Relaxed structures from a DFT study of these cases:
- an O vacancy with added 2 F near the interface of amorphous SiO2 on amorphous InGaZnO4
- an O vacancy near the interface of amorphous SiO2 on amorphous InGaZnO4

They can include metastable forms and reference structures, such as a clean host or a free molecule. Learned potentials proposed many of the starting structures, and made any amorphous part.

A periodic cell (F2Ga20In20O149Si35Zn20), relaxed in r2SCAN:
246
Lattice="11 0 0 0 11 0 0 0 26.3236" pbc="T T T"
O 6.803 4.503 0.004
Si 9.31 10.058 0.145
O 4.686 10.255 0.084
O 7.641 10.064 0.154
O 6.654 1.87 0.385
O 1.577 7.366 0.547
O 9.862 0.533 0.606
Zn 8.7 2.13 0.637
O 4.526 3.713 0.563
Zn 0.449 5.684 0.592
Ga 6.2 0.14 0.746
O 1.952 10.302 0.7
F 1.986 2.305 0.916
In 5.406 5.782 0.994
O 9.538 5.961 1.004
O 6.686 7.456 1.147
O 9.965 8.981 1.164
In 0.801 0.746 1.607
Zn 2.959 3.696 2.015
In 8.652 7.501 1.962
Ga 0.993 8.565 1.964
O 9.022 3.2 2.185
O 1.062 4.663 2.196
O 6.108 10.783 2.503
O 4.321 5.445 2.707
O 2.715 8.489 2.848
Zn 4.646 9.431 2.807
Ga 10.659 3.605 2.885
O 6.045 2.867 3.147
O 10.936 7.395 3.088
O 0.639 10.168 3.101
O 0.378 1.952 3.237
O 3.587 10.97 3.358
Zn 7.868 2.497 3.551
O 3.353 2.83 3.668
O 8.18 8.544 3.696
Ga 5.503 4.493 3.823
Zn 3.673 7.022 3.758
O 7.011 5.61 3.937
Zn 7.427 10.295 3.892
In 5.026 1.272 4.021
Zn 0.807 5.852 3.951
Ga 2.241 10.018 4.097
O 8.584 0.829 4.259
O 5.154 8.225 4.301
O 10.359 4.492 4.525
In 10.648 0.656 4.742
In 9.984 8.191 4.802
O 2.429 6.146 4.935
Zn 6.84 7.386 4.904
Ga 2.602 2.258 5.205
O 6.191 10.928 5.294
O 1.744 0.626 5.384
In 8.378 4.933 5.426
O 4.82 4.656 5.524
O 7.288 3.13 5.598
O 2.586 9.081 5.649
O 10.581 9.855 5.786
O 8.62 6.956 5.867
O 4.287 1.907 5.998
Zn 5.061 9.349 5.978
O 0.213 7.003 6.097
O 1.883 3.584 6.345
Ga 3.177 5.011 6.299
In 7.905 1.222 6.391
O 10.102 1.891 6.357
Zn 10.888 3.673 6.405
Ga 1.916 7.571 6.482
Ga 5.627 3.498 6.775
O 6.231 7.941 6.952
In 2.008 10.503 7.242
O 9.46 4.777 7.311
O 3.046 6.442 7.427
Ga 10.02 6.628 7.503
O 8.184 10.495 7.505
O 4.25 10.142 7.577
Ga 4.521 0.962 7.708
O 6.156 1.824 7.665
O 6.621 4.904 7.674
Zn 10.055 9.819 7.668
O 4.019 3.934 7.943
Ga 7.53 8.819 7.908
O 2.751 1.266 8.239
O 1.576 8.631 8.163
O 9.232 8.116 8.301
Zn 10.364 1.659 8.388
Zn 5.657 6.597 8.354
O 0.335 0.004 8.464
O 8.503 2.216 8.499
Ga 2.404 3.049 8.455
Ga 7.967 4.019 8.635
O 0.561 3.252 8.771
O 0.376 6.15 8.772
Ga 6.839 1.457 9.45
In 2.287 6.975 9.385
O 4.36 7.624 9.492
O 6.848 9.074 9.617
O 5.043 0.698 9.714
Ga 10.776 4.683 9.67
In 4.766 9.601 9.758
Zn 4.848 4.117 9.867
O 8.943 4.913 9.947
O 6.631 3.294 9.956
Zn 0.935 9.655 9.976
O 3.136 3.047 10.262
O 6.257 6.075 10.436
O 3.456 5.576 10.588
O 2.841 10.116 10.741
O 10.31 10.331 10.838
O 7.678 0.686 10.902
In 8.371 9.604 10.913
In 3.134 1.127 10.959
O 1.377 8.008 11.082
Ga 7.909 5.85 11.228
O 0.529 4.982 11.333
Ga 4.761 6.733 11.32
O 9.762 2.53 11.417
Zn 2.358 4.276 11.536
O 8.946 7.311 11.66
Ga 10.561 0.901 11.806
In 7.735 2.678 11.831
O 1.261 1.599 11.951
O 4.752 8.502 12.04
In 0.131 6.914 12.343
O 5.704 2.515 12.365
Zn 10.571 3.841 12.615
O 7.595 4.66 12.606
In 2.683 8.941 12.72
O 7.563 9.466 12.833
O 3.592 1.109 13.045
O 4.551 5.724 13.083
O 9.913 0.062 13.39
O 2.171 6.877 13.394
Si 5.092 1.535 13.539
O 2.434 4.176 13.468
Ga 5.745 9.197 13.527
O 10.212 5.508 13.634
Zn 8.499 7.89 13.56
O 5.916 0.132 13.659
Zn 7.895 0.217 13.664
O 10.394 8.398 13.685
O 1.357 10.173 13.753
In 5.932 4.221 13.902
Si 3.096 5.632 13.899
In 1.887 2.026 13.973
O 8.202 2.102 14.006
O 10.844 2.688 14.144
Si 10.819 9.896 14.131
O 6.62 7.746 14.399
O 4.065 9.219 14.506
O 5.072 2.528 14.789
Si 9.449 2.549 14.971
Si 9.738 5.454 15.178
O 8.635 6.65 15.409
O 9.068 4.029 15.528
O 6.339 5.293 15.548
O 3.401 5.66 15.491
Si 6.98 6.727 15.623
O 10.348 10.036 15.693
O 2.104 2.029 15.952
O 0.024 5.682 16.113
Si 4.039 9.692 16.073
O 9.698 1.552 16.215
O 5.369 10.585 16.286
O 2.728 10.523 16.495
O 7.884 10.754 16.493
Si 9.487 0.009 16.649
Si 3.571 5.126 17.015
O 6.634 7.407 17.046
Si 2.463 1.014 17.119
O 4.374 3.748 17.062
O 4.194 8.455 17.09
Si 6.498 0.186 17.248
O 6.306 1.789 17.381
O 2.071 4.962 17.635
Si 0.557 5.528 17.617
Si 4.954 2.53 17.919
Si 5.24 7.505 17.871
O 3.783 1.417 17.992
O 4.435 6.115 17.977
O 1.26 0.96 18.198
O 0.539 7.031 18.238
O 9.929 10.764 18.177
O 10.563 4.574 18.482
O 6.445 10.556 18.745
Si 10.919 0.727 19.031
O 10.065 2.082 19.273
O 5.713 8.089 19.32
O 5.349 3.091 19.398
O 2.581 8.121 19.583
Si 10.332 3.592 19.745
Si 1.125 7.412 19.679
Si 5.842 9.613 19.901
O 4.315 9.974 20.328
O 0.291 0.06 20.448
O 3.134 4.071 20.416
O 1.298 6.048 20.513
O 0.14 8.428 20.466
Si 4.711 3.864 20.643
O 0.655 3.532 20.662
O 9.107 4.112 20.7
O 5.316 5.361 20.849
Si 3.316 8.822 20.852
Si 1.765 4.61 21.049
Si 0.601 9.743 21.31
O 6.688 9.754 21.268
O 4.058 7.652 21.718
O 2.162 9.557 21.715
O 4.954 3.015 22
Si 5.037 6.408 22.049
Si 8.81 3.955 22.279
O 6.493 6.97 22.442
O 7.519 3.034 22.549
O 1.891 4.801 22.643
O 10.81 9.845 22.696
F 2.256 1.775 22.828
Si 6.724 10.357 22.789
O 6.042 0.825 22.869
O 8.911 8.046 22.925
Si 6.081 2.426 22.987
O 10.128 3.377 23.017
O 8.549 5.4 23.031
O 8.307 10.613 23.089
O 4.383 5.555 23.294
Si 7.863 6.871 23.253
Si 9.431 9.513 23.417
Si 2.943 5.004 23.835
O 6.085 9.368 23.879
Si 2.245 2.089 24.374
O 5.718 2.87 24.509
Si 10.525 3.359 24.592
O 2.975 3.541 24.571
O 0.686 2.247 24.827
O 2.4 6.189 24.804
O 7.575 6.883 24.859
O 9.748 9.568 24.998
O 2.947 0.785 25.058
O 2.844 8.958 25.066
O 10.856 4.841 25.192
O 9.099 3.063 25.349
In 8.659 5.196 25.667
Si 2.777 7.463 25.735
In 6.184 8.421 25.661
Si 3.099 10.374 25.874
Si 5.838 3.185 26.093
O 4.34 7.223 26.198

A periodic cell (F2Ga20In20O149Si35Zn20), relaxed in r2SCAN:
246
Lattice="11 0 0 0 11 0 0 0 26.3236" pbc="T T T"
O 4.764 10.331 0.026
Si 9.314 10.116 0.123
O 7.621 10.001 0.17
O 6.688 1.932 0.404
O 9.737 0.584 0.502
O 4.593 3.805 0.533
O 1.539 7.497 0.526
Zn 8.818 2.191 0.615
Zn 0.453 5.781 0.583
Ga 6.277 0.19 0.725
O 2.133 10.512 0.791
F 2.135 2.538 0.868
In 5.406 5.832 0.931
O 9.542 6.044 0.978
O 6.653 7.499 1.151
O 9.994 9.052 1.176
In 8.634 7.58 1.913
Ga 0.898 8.708 1.922
Zn 3.022 3.925 2.019
In 1.904 0.999 2.229
O 9.046 3.266 2.197
O 1.071 4.75 2.201
O 6.056 10.804 2.487
O 4.325 5.429 2.69
Zn 4.631 9.39 2.711
O 2.708 8.465 2.832
Ga 10.698 3.626 2.87
O 10.94 7.477 3.093
O 0.739 10.247 3.138
O 6.007 2.866 3.162
O 0.452 2.027 3.334
O 3.52 10.934 3.344
O 3.153 2.549 3.456
Zn 7.866 2.508 3.487
O 8.163 8.568 3.684
Ga 5.578 4.534 3.797
Zn 3.671 7.011 3.757
O 7.035 5.655 3.918
Zn 0.799 5.92 3.924
Zn 7.408 10.311 3.864
In 5.04 1.228 4.012
O 8.56 0.846 4.242
Ga 2.251 9.843 4.158
O 5.143 8.236 4.264
O 10.372 4.539 4.511
In 10.645 0.629 4.67
In 9.957 8.2 4.801
O 2.426 6.148 4.936
Zn 6.838 7.425 4.889
Ga 2.567 2.228 5.186
O 6.167 10.906 5.28
O 1.757 0.578 5.396
In 8.413 4.958 5.387
O 4.78 4.606 5.454
O 7.295 3.171 5.574
O 2.666 9.021 5.712
O 10.592 9.857 5.772
O 4.269 1.911 5.924
O 8.601 6.977 5.867
Zn 5.037 9.336 5.976
O 0.2 7.016 6.097
O 10.115 1.881 6.318
O 1.877 3.581 6.283
Zn 10.88 3.672 6.346
Ga 3.17 5.003 6.291
In 7.93 1.259 6.365
Ga 1.899 7.546 6.521
Ga 5.646 3.53 6.741
O 6.223 7.962 6.945
O 9.458 4.791 7.294
In 2.007 10.508 7.255
O 3.029 6.413 7.447
Ga 10.009 6.644 7.505
O 8.182 10.52 7.47
O 6.147 1.85 7.615
Zn 10.05 9.843 7.647
O 4.252 10.168 7.577
Ga 4.515 0.989 7.671
O 6.606 4.936 7.655
O 4.015 3.928 7.902
Ga 7.524 8.851 7.893
O 2.75 1.29 8.203
O 1.571 8.639 8.171
O 9.223 8.141 8.289
Zn 10.366 1.68 8.352
Ga 2.4 3.062 8.446
Zn 5.668 6.628 8.366
O 0.328 0.018 8.465
O 8.498 2.246 8.457
Ga 7.971 4.054 8.603
O 0.562 3.274 8.744
O 0.371 6.177 8.77
Ga 6.83 1.493 9.412
In 2.288 6.989 9.401
O 4.355 7.656 9.487
O 6.848 9.114 9.603
O 5.039 0.74 9.688
Ga 10.78 4.7 9.657
In 4.766 9.636 9.748
Zn 4.845 4.134 9.842
O 6.63 3.326 9.923
O 8.946 4.938 9.925
Zn 0.927 9.681 9.981
O 3.131 3.07 10.243
O 6.276 6.125 10.418
O 3.48 5.589 10.578
O 2.843 10.149 10.734
O 10.313 10.364 10.849
O 7.675 0.724 10.857
In 8.365 9.655 10.905
In 3.143 1.157 10.962
O 1.383 8.038 11.079
Ga 7.924 5.88 11.211
O 0.538 5.009 11.318
Ga 4.776 6.764 11.312
O 9.766 2.557 11.403
Zn 2.365 4.3 11.529
O 8.957 7.34 11.652
Ga 10.571 0.935 11.813
In 7.735 2.694 11.809
O 1.27 1.637 11.95
O 4.763 8.538 12.027
O 5.704 2.549 12.342
In 0.136 6.948 12.338
Zn 10.565 3.876 12.598
O 7.607 4.681 12.579
In 2.694 8.973 12.717
O 7.578 9.511 12.831
O 3.599 1.145 13.044
O 4.568 5.761 13.07
O 9.922 0.101 13.399
O 2.185 6.908 13.379
Si 5.102 1.573 13.526
O 2.454 4.21 13.459
Zn 8.509 7.928 13.547
Ga 5.756 9.235 13.514
O 5.928 0.172 13.642
O 10.222 5.542 13.623
Zn 7.907 0.245 13.718
O 10.404 8.434 13.684
O 1.366 10.207 13.744
In 5.953 4.257 13.889
Si 3.114 5.667 13.888
In 1.895 2.068 13.976
O 8.211 2.143 13.997
O 10.852 2.732 14.128
Si 10.831 9.932 14.132
O 6.628 7.783 14.383
O 4.075 9.26 14.491
O 5.088 2.569 14.774
Si 9.46 2.594 14.959
Si 9.751 5.497 15.169
O 8.646 6.692 15.392
O 9.08 4.073 15.519
O 6.354 5.331 15.533
O 3.419 5.701 15.478
Si 6.991 6.767 15.61
O 10.368 10.076 15.696
O 2.095 2.065 15.956
O 0.037 5.732 16.102
Si 4.051 9.737 16.058
O 9.721 1.599 16.201
O 5.379 10.634 16.26
O 7.895 10.816 16.442
O 2.74 10.565 16.481
Si 9.501 0.059 16.638
Si 3.584 5.171 17.005
O 6.649 7.448 17.031
Si 2.466 1.049 17.12
O 4.38 3.79 17.05
O 4.214 8.499 17.07
Si 6.511 0.237 17.22
O 6.311 1.836 17.363
O 2.083 5.015 17.62
Si 0.571 5.588 17.608
Si 4.96 2.575 17.913
Si 5.256 7.551 17.859
O 3.789 1.46 17.984
O 4.45 6.161 17.962
O 1.268 0.972 18.204
O 0.558 7.095 18.216
O 9.914 10.826 18.173
O 10.575 4.639 18.474
O 6.479 10.593 18.707
Si 10.916 0.775 19.034
O 10.087 2.148 19.259
O 5.73 8.141 19.302
O 5.362 3.137 19.387
O 2.596 8.211 19.546
Si 10.347 3.658 19.74
Si 1.154 7.476 19.656
Si 5.869 9.668 19.877
O 4.345 10.047 20.296
O 3.144 4.076 20.425
O 0.257 0.105 20.455
O 1.363 6.103 20.464
O 0.165 8.471 20.462
Si 4.728 3.91 20.639
O 0.666 3.604 20.659
O 9.122 4.179 20.692
O 5.294 5.424 20.818
Si 3.332 8.907 20.82
Si 1.79 4.669 21.042
O 6.722 9.818 21.235
Si 0.606 9.791 21.311
O 4.068 7.731 21.68
O 2.18 9.643 21.683
O 5.011 3.082 21.997
Si 5.042 6.484 22.012
Si 8.84 4.01 22.276
O 6.511 7.027 22.376
O 7.576 3.051 22.535
O 1.91 4.906 22.631
O 10.833 9.864 22.709
F 2.329 1.899 22.823
Si 6.75 10.399 22.766
O 6.072 0.87 22.854
O 8.924 8.072 22.879
Si 6.13 2.469 22.977
O 10.177 3.474 23.005
O 8.533 5.443 23.037
O 8.332 10.639 23.088
Si 7.855 6.925 23.224
O 4.4 5.66 23.281
Si 9.445 9.524 23.417
Si 2.957 5.123 23.826
O 6.09 9.396 23.827
Si 2.3 2.207 24.373
O 5.78 2.92 24.5
Si 10.577 3.457 24.582
O 3.018 3.669 24.57
O 0.743 2.36 24.804
O 2.411 6.323 24.78
O 7.55 6.948 24.829
O 3.03 0.909 25.042
O 9.719 9.503 25.001
O 2.825 9.093 25.086
O 10.905 4.947 25.174
O 9.145 3.176 25.331
In 8.691 5.282 25.621
In 6.181 8.492 25.639
Si 2.757 7.59 25.735
Si 3.163 10.504 25.869
Si 5.907 3.244 26.079
O 4.311 7.331 26.229
O 6.862 4.567 26.317

A periodic cell (F2Ga20In20O149Si35Zn20), relaxed in r2SCAN:
246
Lattice="11 0 0 0 11 0 0 0 26.3236" pbc="T T T"
O 4.722 10.328 0.045
O 7.583 10.016 0.125
Si 9.247 9.977 0.164
O 6.676 1.901 0.399
Zn 8.792 2.168 0.631
O 4.51 3.719 0.58
Zn 0.442 5.647 0.592
O 1.511 7.412 0.55
Ga 6.227 0.173 0.748
O 9.754 0.446 0.658
O 2.068 10.596 0.755
F 0.451 2.652 0.9
In 5.378 5.805 0.946
O 9.521 5.91 0.995
O 6.645 7.461 1.16
O 9.883 8.898 1.19
In 0.647 0.713 1.655
In 8.596 7.4 2.015
Ga 0.913 8.45 2.059
O 9.07 3.156 2.237
Zn 3.034 3.952 2.187
O 1.17 4.738 2.247
O 6.14 10.792 2.506
O 4.378 5.45 2.728
Ga 10.789 3.51 2.778
Zn 4.718 9.396 2.835
O 2.667 8.435 2.862
O 10.856 7.307 3.137
O 0.608 10.088 3.105
O 6.074 2.863 3.166
O 0.486 1.9 3.376
O 3.643 10.876 3.427
Zn 7.902 2.461 3.558
O 3.32 2.714 3.581
O 8.162 8.513 3.732
Ga 5.611 4.511 3.827
Zn 3.665 7.019 3.795
O 7.097 5.63 3.908
Zn 7.446 10.28 3.903
In 5.041 1.257 4.012
Zn 0.775 5.806 4.048
Ga 2.24 9.965 4.093
O 8.607 0.798 4.292
O 5.169 8.182 4.315
O 10.411 4.398 4.494
In 10.656 0.628 4.817
In 9.964 8.181 4.837
O 2.448 6.096 4.947
Zn 6.856 7.363 4.964
Ga 2.578 2.207 5.154
O 6.206 10.914 5.304
O 1.764 0.558 5.4
In 8.475 4.891 5.369
O 4.845 4.636 5.498
O 7.316 3.136 5.609
O 2.601 9.028 5.652
O 10.604 9.816 5.829
O 8.636 6.906 5.893
O 4.275 1.892 5.962
Zn 5.061 9.34 5.975
O 0.222 6.957 6.091
O 1.896 3.54 6.317
Ga 3.2 4.97 6.309
In 7.904 1.207 6.409
O 10.098 1.859 6.411
Zn 10.908 3.628 6.411
Ga 1.921 7.533 6.496
Ga 5.656 3.503 6.769
O 6.243 7.935 6.96
O 9.47 4.74 7.309
In 2.021 10.465 7.251
O 3.051 6.404 7.441
Ga 10.018 6.596 7.505
O 8.203 10.48 7.519
O 4.259 10.134 7.576
Ga 4.515 0.961 7.674
O 6.149 1.824 7.655
O 6.608 4.901 7.701
Zn 10.069 9.791 7.711
O 4.019 3.908 7.92
Ga 7.537 8.811 7.926
O 2.754 1.245 8.234
O 1.573 8.602 8.163
O 9.232 8.087 8.307
Zn 10.355 1.633 8.43
Ga 2.402 3.024 8.442
Zn 5.665 6.595 8.375
O 8.491 2.204 8.519
O 0.351 10.985 8.488
Ga 7.972 4.015 8.633
O 0.562 3.236 8.767
O 0.381 6.133 8.771
In 2.289 6.962 9.393
Ga 6.823 1.461 9.458
O 4.358 7.629 9.498
O 6.85 9.076 9.629
O 5.039 0.7 9.711
Ga 10.782 4.668 9.672
In 4.767 9.605 9.762
Zn 4.843 4.112 9.855
O 8.948 4.912 9.945
O 6.624 3.297 9.96
Zn 0.936 9.659 9.998
O 3.13 3.044 10.25
O 6.27 6.096 10.441
O 3.474 5.567 10.589
O 2.842 10.118 10.751
O 7.665 0.692 10.912
In 8.363 9.621 10.932
O 10.306 10.339 10.855
In 3.136 1.13 10.962
O 1.379 8.008 11.082
Ga 7.919 5.854 11.229
O 0.536 4.983 11.332
Ga 4.769 6.737 11.327
O 9.764 2.531 11.418
Zn 2.364 4.273 11.535
O 8.95 7.317 11.668
Ga 10.564 0.906 11.826
In 7.734 2.68 11.834
O 1.264 1.605 11.959
O 4.754 8.508 12.046
In 0.129 6.922 12.345
O 5.702 2.526 12.372
Zn 10.571 3.848 12.612
O 7.598 4.664 12.605
In 2.685 8.947 12.727
O 7.567 9.474 12.854
O 3.592 1.117 13.05
O 4.554 5.733 13.089
O 9.913 0.07 13.408
O 2.172 6.883 13.392
Si 5.092 1.544 13.545
O 2.44 4.183 13.469
Ga 5.744 9.206 13.533
O 10.212 5.515 13.632
Zn 8.498 7.893 13.569
O 5.917 0.143 13.662
Zn 7.895 0.224 13.698
O 10.395 8.404 13.698
O 1.356 10.178 13.761
In 5.935 4.228 13.905
Si 3.099 5.641 13.901
In 1.891 2.038 13.982
O 8.204 2.114 14.012
O 10.847 2.7 14.142
Si 10.82 9.902 14.145
O 6.609 7.752 14.407
O 4.062 9.238 14.507
O 5.068 2.537 14.795
Si 9.454 2.564 14.972
Si 9.738 5.468 15.176
O 8.63 6.66 15.404
O 9.073 4.043 15.532
O 3.396 5.675 15.494
O 6.338 5.297 15.553
Si 6.975 6.733 15.628
O 10.35 10.045 15.709
O 2.086 2.038 15.965
O 0.022 5.709 16.109
Si 4.037 9.712 16.075
O 9.71 1.57 16.216
O 5.364 10.611 16.285
O 2.725 10.538 16.503
O 7.881 10.787 16.475
Si 9.487 0.03 16.653
Si 3.561 5.147 17.021
Si 2.454 1.026 17.132
O 4.359 3.767 17.069
O 6.635 7.41 17.055
O 4.2 8.472 17.083
Si 6.497 0.214 17.242
O 6.297 1.815 17.385
O 2.059 4.991 17.639
Si 0.549 5.57 17.616
Si 4.944 2.552 17.927
Si 5.238 7.523 17.874
O 3.776 1.435 17.999
O 4.425 6.137 17.982
O 1.257 0.961 18.219
O 0.54 7.082 18.216
O 9.909 10.8 18.188
O 10.543 4.634 18.488
O 6.46 10.575 18.734
Si 10.903 0.761 19.042
O 10.067 2.131 19.264
O 5.706 8.119 19.319
O 5.34 3.115 19.404
O 2.575 8.203 19.555
Si 10.311 3.643 19.746
Si 1.133 7.468 19.654
Si 5.848 9.644 19.896
O 4.326 10.029 20.32
O 3.116 4.062 20.429
O 0.244 0.098 20.47
O 1.342 6.097 20.465
O 0.14 8.461 20.461
Si 4.699 3.889 20.649
O 0.629 3.601 20.668
O 9.073 4.147 20.696
O 5.272 5.401 20.836
Si 3.309 8.888 20.834
Si 1.761 4.66 21.038
Si 0.583 9.776 21.316
O 6.7 9.784 21.259
O 4.046 7.711 21.694
O 2.154 9.619 21.7
O 4.969 3.059 22.011
Si 5.02 6.463 22.027
Si 8.794 3.979 22.279
O 6.49 7 22.402
O 7.522 3.038 22.565
O 1.877 4.894 22.628
F 2.419 1.872 22.733
O 10.8 9.848 22.71
Si 6.715 10.368 22.789
O 6.037 0.84 22.867
O 8.903 8.047 22.924
Si 6.078 2.44 22.997
O 10.127 3.428 22.995
O 8.512 5.412 23.055
O 8.295 10.611 23.121
O 4.369 5.64 23.293
Si 7.833 6.894 23.253
Si 9.422 9.508 23.434
Si 2.918 5.116 23.825
O 6.053 9.365 23.849
Si 2.307 2.178 24.273
O 5.7 2.872 24.521
Si 10.555 3.375 24.565
O 2.967 3.651 24.56
O 0.737 2.267 24.66
O 2.373 6.315 24.777
O 7.531 6.904 24.857
O 3.024 0.918 25.022
O 9.733 9.526 25.018
O 2.789 9.081 25.14
O 10.878 4.859 25.17
O 9.123 3.066 25.314
In 8.656 5.198 25.622
In 6.151 8.455 25.659
Si 2.727 7.564 25.757
Si 3.134 10.521 25.882
Si 5.834 3.192 26.104
O 4.286 7.293 26.229
O 6.789 4.524 26.31

A periodic cell (F2Ga20In20O149Si35Zn20), relaxed in HSE06:
246
Lattice="11 0 0 0 11 0 0 0 26.3236" pbc="T T T"
O 6.747 4.525 0.009
O 4.638 10.288 0.034
O 7.558 10.101 0.063
Si 9.22 10.064 0.108
O 6.599 1.889 0.388
O 4.477 3.718 0.55
O 1.592 7.364 0.547
O 9.802 0.534 0.554
Zn 8.658 2.143 0.602
Zn 0.394 5.714 0.618
Ga 6.14 0.152 0.72
O 1.936 10.274 0.697
F 1.925 2.229 0.916
In 5.341 5.8 0.965
O 9.479 5.988 1.03
O 6.623 7.474 1.098
O 9.808 9.017 1.168
In 0.713 0.674 1.572
In 8.557 7.54 1.919
Zn 2.93 3.604 1.99
Ga 1.147 8.533 2.009
O 9.022 3.19 2.163
O 1.045 4.625 2.174
O 6.128 10.765 2.476
O 4.38 5.466 2.726
Ga 10.658 3.566 2.873
O 2.832 8.485 2.867
Zn 4.7 9.422 2.863
O 0.048 7.389 3.076
O 0.698 10.123 3.076
O 0.33 1.89 3.198
O 6.049 2.86 3.179
O 3.642 10.956 3.423
Zn 7.879 2.493 3.538
O 3.337 2.808 3.666
O 8.196 8.527 3.696
Ga 5.535 4.499 3.834
Zn 3.733 7.011 3.819
Zn 0.854 5.808 3.931
Zn 7.463 10.302 3.871
In 5.05 1.275 4.049
O 7.044 5.592 3.972
Ga 2.265 10.042 4.124
O 8.596 0.841 4.264
O 5.204 8.219 4.364
O 10.386 4.456 4.516
In 10.025 8.153 4.746
In 10.648 0.66 4.756
Zn 6.889 7.37 4.936
O 2.454 6.13 4.95
Ga 2.619 2.243 5.216
O 6.235 10.94 5.29
O 1.737 0.62 5.386
In 8.428 4.917 5.418
O 4.826 4.629 5.53
O 7.314 3.139 5.622
O 2.561 9.081 5.661
O 10.542 9.841 5.719
O 8.672 6.935 5.843
O 4.294 1.887 5.996
Zn 5.139 9.362 6.011
O 0.234 7.013 6.096
O 1.899 3.571 6.345
Ga 3.19 4.996 6.316
In 7.91 1.225 6.391
O 10.106 1.882 6.366
Zn 10.904 3.659 6.425
Ga 1.93 7.561 6.494
Ga 5.657 3.512 6.789
O 6.289 7.952 7
O 9.476 4.782 7.312
In 2.03 10.492 7.252
O 3.042 6.426 7.441
Ga 10.038 6.633 7.488
O 8.207 10.517 7.513
Zn 10.073 9.811 7.606
O 4.271 10.149 7.58
Ga 4.525 0.971 7.712
O 6.158 1.832 7.666
O 6.625 4.901 7.709
O 4.019 3.909 7.946
Ga 7.569 8.849 7.947
O 2.753 1.257 8.217
O 1.61 8.63 8.177
O 9.259 8.12 8.283
Zn 10.364 1.643 8.396
Zn 5.718 6.622 8.405
O 0.34 10.981 8.446
O 8.503 2.224 8.506
Ga 2.405 3.029 8.462
Ga 7.978 4.019 8.646
O 0.565 3.252 8.768
O 0.393 6.156 8.769
Ga 6.834 1.479 9.45
In 2.306 6.978 9.391
O 4.37 7.642 9.514
O 6.867 9.117 9.641
O 5.042 0.704 9.713
Ga 10.792 4.694 9.662
In 4.77 9.614 9.753
Zn 4.839 4.09 9.858
O 6.634 3.303 9.97
O 8.961 4.903 9.953
Zn 0.932 9.649 9.985
O 3.124 3.023 10.269
O 6.296 6.125 10.448
O 3.492 5.57 10.579
O 2.861 10.124 10.761
O 7.671 0.714 10.895
In 8.367 9.676 10.94
O 10.313 10.356 10.851
In 3.148 1.123 11.006
O 1.39 7.998 11.09
Ga 7.936 5.845 11.235
O 0.539 4.981 11.33
Ga 4.782 6.737 11.324
O 9.774 2.509 11.452
Zn 2.372 4.292 11.53
O 8.975 7.289 11.682
In 7.751 2.669 11.842
Ga 10.588 0.897 11.858
O 1.285 1.586 11.998
O 4.754 8.49 12.069
In 0.134 6.912 12.346
O 5.731 2.511 12.379
Zn 10.583 3.838 12.619
O 7.601 4.646 12.597
In 2.694 8.919 12.729
O 7.572 9.476 12.844
O 3.615 1.141 13.074
O 4.566 5.715 13.086
O 9.933 0.037 13.419
O 2.191 6.866 13.39
O 2.457 4.178 13.466
Ga 5.755 9.196 13.54
Si 5.122 1.544 13.557
O 10.228 5.499 13.64
Zn 8.51 7.89 13.557
O 5.929 0.135 13.676
Zn 7.909 0.205 13.74
O 10.405 8.379 13.704
O 1.37 10.124 13.768
In 5.954 4.229 13.901
Si 3.117 5.631 13.902
In 1.918 2.067 13.998
O 8.237 2.094 14.015
O 10.869 2.689 14.156
Si 10.836 9.869 14.154
O 6.651 7.765 14.426
O 4.084 9.224 14.519
O 5.117 2.544 14.796
Si 9.478 2.543 14.979
Si 9.755 5.446 15.181
O 8.653 6.636 15.416
O 9.095 4.019 15.538
O 6.354 5.304 15.536
O 3.41 5.655 15.492
Si 7.006 6.727 15.633
O 10.349 10.014 15.71
O 2.109 1.999 15.968
O 0.041 5.683 16.11
Si 4.06 9.692 16.082
O 9.727 1.538 16.215
O 5.377 10.601 16.293
O 2.746 10.506 16.517
O 7.889 10.778 16.494
Si 9.497 0.003 16.656
Si 3.576 5.135 17.018
Si 2.47 0.993 17.137
O 4.361 3.748 17.072
O 6.666 7.389 17.064
O 4.235 8.453 17.087
Si 6.502 0.2 17.257
O 6.301 1.798 17.404
O 2.077 4.993 17.638
Si 0.557 5.539 17.615
Si 4.944 2.534 17.931
Si 5.267 7.499 17.873
O 3.782 1.416 18.005
O 4.451 6.118 17.97
O 1.27 0.925 18.215
O 0.514 7.04 18.233
O 9.928 10.757 18.182
O 10.563 4.577 18.468
O 6.449 10.555 18.741
Si 10.919 0.719 19.033
O 10.075 2.082 19.243
O 5.727 8.091 19.319
O 5.328 3.099 19.407
O 2.553 8.137 19.566
Si 10.319 3.59 19.722
Si 1.103 7.423 19.671
Si 5.836 9.616 19.892
O 4.306 9.967 20.308
O 3.11 4.075 20.429
O 0.263 0.062 20.459
O 1.287 6.057 20.495
O 0.123 8.432 20.464
Si 4.687 3.868 20.649
O 0.63 3.546 20.651
O 9.077 4.087 20.66
O 5.292 5.363 20.85
Si 3.295 8.829 20.832
Si 1.737 4.621 21.039
Si 0.583 9.743 21.309
O 6.675 9.78 21.255
O 4.024 7.653 21.693
O 2.148 9.567 21.698
O 4.931 3.017 22
Si 4.999 6.414 22.038
Si 8.777 3.969 22.241
O 7.492 3.049 22.532
O 6.442 6.983 22.451
O 1.839 4.817 22.631
O 10.796 9.83 22.697
F 2.179 1.775 22.815
Si 6.713 10.375 22.774
O 6.034 0.84 22.874
O 8.515 5.426 22.941
O 8.869 8.058 22.895
Si 6.063 2.439 22.983
O 10.088 3.413 23.002
O 8.296 10.623 23.068
Si 7.835 6.874 23.219
O 4.329 5.561 23.273
Si 9.405 9.512 23.399
Si 2.896 5.009 23.815
O 6.064 9.38 23.846
Si 2.177 2.1 24.355
O 5.7 2.889 24.503
O 2.93 3.542 24.542
Si 10.469 3.408 24.576
O 0.629 2.3 24.817
O 2.354 6.194 24.783
O 7.564 6.873 24.828
O 2.855 0.785 25.038
O 2.804 8.963 25.037
O 9.7 9.554 24.981
O 10.785 4.883 25.197
O 9.044 3.111 25.33
In 6.154 8.427 25.609
In 8.613 5.221 25.697
Si 2.753 7.469 25.698
Si 3.055 10.378 25.848
Si 5.796 3.2 26.087
O 4.319 7.223 26.132
